Relaxed crystal structures

MnRuSi2 (P21), relaxed in r2SCAN:
{"group": "P2_1", "cell": {"a": 4.645, "b": 4.714, "c": 4.636, "beta": 88.73}, "sites": [["Mn", "2a", 0.1387, 0.135, 0.8957], ["Ru", "2a", 0.3568, 0.8603, 0.3795], ["Si", "2a", 0.8406, 0.8447, 0.5972], ["Si", "2a", 0.6677, 0.1491, 0.1005]]}

Ru2Si3 (P-4c2), no spin, relaxed in r2SCAN:
{"group": "P-4c2", "cell": {"a": 5.568, "c": 8.861}, "sites": [["Ru", "2c", 0, 0, 0], ["Ru", "2b", 0.5, 0.5, 0.25], ["Ru", "4i", 0, 0.5, 0.1275], ["Si", "4e", 0.1714, 0.1714, 0.25], ["Si", "8j", 0.3557, 0.2037, 0.593]]}

CrRuSi2 (P21), relaxed in r2SCAN:
{"group": "P2_1", "cell": {"a": 4.62, "b": 4.702, "c": 4.677, "beta": 89.05}, "sites": [["Cr", "2a", 0.137, 0.135, 0.8891], ["Ru", "2a", 0.3606, 0.8628, 0.3786], ["Si", "2a", 0.8405, 0.8395, 0.6025], ["Si", "2a", 0.6683, 0.1508, 0.0981]]}
